Relaxed crystal structures

Rb2Zn3GaP4 (C222), relaxed in r2SCAN:
{"group": "C222", "cell": {"a": 5.573, "b": 14.651, "c": 5.579}, "sites": [["Rb", "4k", 0.25, 0.25, 0.2493], ["Zn", "2a", 0, 0, 0], ["Zn", "2b", 0, 0.5, 0], ["Zn", "2c", 0.5, 0, 0.5], ["Ga", "2d", 0, 0, 0.5], ["P", "8l", 0.2469, 0.099, 0.7469]]}

Pt5ZnP (P4/mmm), relaxed in r2SCAN:
{"group": "P4/mmm", "cell": {"a": 3.888, "c": 6.944}, "sites": [["Pt", "1a", 0, 0, 0], ["Pt", "4i", 0, 0.5, 0.2908], ["Zn", "1c", 0.5, 0.5, 0], ["P", "1b", 0, 0, 0.5]]}

LiPt2Zn (P4/mmm), relaxed in r2SCAN:
{"group": "P4/mmm", "cell": {"a": 3, "c": 5.913}, "sites": [["Zn", "1a", 0, 0, 0], ["Li", "1b", 0, 0, 0.5], ["Pt", "2h", 0.5, 0.5, 0.2566]]}

PdPtZn2 (P4/mmm), relaxed in PBEsol:
{"group": "P4/mmm", "cell": {"a": 2.854, "c": 6.786}, "sites": [["Pt", "1a", 0, 0, 0], ["Pd", "1b", 0, 0, 0.5], ["Zn", "2h", 0.5, 0.5, 0.2519]]}

LiPd2Zn (Fm-3m), relaxed in PBEsol:
{"group": "Fm-3m", "cell": {"a": 5.947}, "sites": [["Zn", "4a", 0, 0, 0], ["Li", "4b", 0.5, 0.5, 0.5], ["Pd", "8c", 0.25, 0.25, 0.25]]}

Pt2BeZn (P4/mmm), relaxed in r2SCAN:
{"group": "P4/mmm", "cell": {"a": 2.785, "c": 6.59}, "sites": [["Zn", "1a", 0, 0, 0], ["Be", "1b", 0, 0, 0.5], ["Pt", "2h", 0.5, 0.5, 0.2798]]}

Pd2CuZn (Fm-3m), relaxed in PBEsol:
{"group": "Fm-3m", "cell": {"a": 5.967}, "sites": [["Zn", "4a", 0, 0, 0], ["Cu", "4b", 0.5, 0.5, 0.5], ["Pd", "8c", 0.25, 0.25, 0.25]]}

Pd4Cu3Zn (Im-3m), relaxed in PBEsol:
{"group": "Im-3m", "cell": {"a": 5.944}, "sites": [["Zn", "2a", 0, 0, 0], ["Cu", "6b", 0, 0.5, 0.5], ["Pd", "8c", 0.25, 0.25, 0.25]]}

Pd3Cu2Zn (P-3m1), relaxed in PBEsol:
{"group": "P-3m1", "cell": {"a": 4.209, "c": 5.153}, "sites": [["Zn", "1a", 0, 0, 0], ["Cu", "2d", "1/3", "2/3", 0.3396], ["Pd", "1b", 0, 0, 0.5], ["Pd", "2d", "1/3", "2/3", 0.8356]]}

Pd2CuZn (Fm-3m), relaxed in r2SCAN:
{"group": "Fm-3m", "cell": {"a": 6.001}, "sites": [["Zn", "4a", 0, 0, 0], ["Cu", "4b", 0.5, 0.5, 0.5], ["Pd", "8c", 0.25, 0.25, 0.25]]}

Pd2CuZn (P4/mmm), relaxed in r2SCAN:
{"group": "P4/mmm", "cell": {"a": 3.006, "c": 5.982}, "sites": [["Zn", "1a", 0, 0, 0], ["Cu", "1b", 0, 0, 0.5], ["Pd", "2h", 0.5, 0.5, 0.2502]]}

Pd2CuZn (P4/mmm), relaxed in r2SCAN:
{"group": "P4/mmm", "cell": {"a": 4.238, "c": 3.008}, "sites": [["Cu", "1a", 0, 0, 0], ["Zn", "1c", 0.5, 0.5, 0], ["Pd", "2e", 0, 0.5, 0.5]]}

Pd2CuZn (I-4m2), relaxed in r2SCAN:
{"group": "I-4m2", "cell": {"a": 3.751, "c": 7.796}, "sites": [["Zn", "2a", 0, 0, 0], ["Pd", "2b", 0, 0, 0.5], ["Cu", "2c", 0, 0.5, 0.25], ["Pd", "2d", 0, 0.5, 0.75]]}
